Relaxed point defects in SnGeO4 (Cmmm)

Each is one defect in a periodic cell, named by the atoms that it adds and removes. Nearby atoms may have rearranged, and its site needn't be the most stable one. Unless it was free, the lattice is the bulk crystal's, which may come from another functional.

One interstitial Li atom (Ge13LiO52Sn13, charge +1), loosely relaxed in r2SCAN:
79
Lattice="-6.4284 6.5445 3.0432 3.2142 3.2723 9.1296 3.2142 9.8168 0" pbc="T T T"
O -1.869 3.245 1.524
Ge -0.001 3.291 1.52
O 1.308 6.526 1.51
O -1.354 6.592 1.52
Ge -0.004 9.826 1.521
O 1.866 9.864 1.513
Sn -0.019 6.558 3.039
O -3.259 7.757 3.036
Sn -3.244 9.831 3.032
O -0.02 11.022 3.049
O -3.186 11.894 3.048
O -3.253 14.304 3.039
O 0.013 2.093 3.051
O -0.064 4.488 3.054
O -3.181 5.348 3.061
Sn -6.407 6.55 3.051
O 3.173 7.766 3.056
O 0.054 8.627 3.052
Sn 3.167 9.848 3.056
Sn 0.033 13.089 3.059
O -1.897 9.776 4.543
O -1.379 13.162 4.521
Ge 0.02 3.299 4.558
O 1.881 3.332 4.553
O -5.098 6.532 4.59
O 1.319 6.513 4.559
Ge 3.177 6.524 4.565
Ge -3.221 6.589 4.559
O -1.344 6.601 4.566
Ge -0.035 9.811 4.557
O -4.564 9.874 4.571
Ge -3.259 13.112 4.55
O 1.882 9.957 4.655
O 1.32 12.967 4.657
O -0.028 4.474 6.087
Sn -0.005 6.554 6.086
O 3.154 7.714 6.09
O -3.229 7.776 6.087
O 0.018 8.634 6.085
Sn 3.372 9.708 6.083
Sn -3.206 9.838 6.082
O -0.149 11.056 6.084
Li 1.601 11.464 6.1
O -3.187 11.909 6.076
O 3.354 11.869 6.089
Sn -0.17 13.218 6.088
O 0.051 15.211 6.083
O 1.884 9.958 7.516
O 1.322 12.967 7.517
O 1.886 3.332 7.629
O 1.334 6.507 7.606
Ge 3.211 6.519 7.614
O -1.329 6.594 7.614
O -1.891 9.775 7.621
Ge -0.032 9.806 7.614
Ge 3.24 13.115 7.616
O -1.844 16.32 7.558
Ge 0.028 16.401 7.606
O 4.583 9.764 7.651
O -1.379 13.15 7.657
O 3.25 5.352 9.138
Sn 0.009 6.551 9.134
O 3.171 7.761 9.112
O 0.055 8.621 9.119
Sn -3.232 9.815 9.135
Sn 3.171 9.837 9.114
O -0.023 11.015 9.12
O -3.208 11.877 9.128
O 3.224 11.903 9.123
Sn 0.037 13.077 9.118
O 3.151 14.298 9.12
O 0.031 15.16 9.116
O -0.036 17.559 9.139
O -1.872 9.78 10.645
O -1.341 13.121 10.625
Ge -0.008 9.819 10.653
O 1.34 13.062 10.658
Ge 0.035 16.358 10.666
O 1.896 16.398 10.662
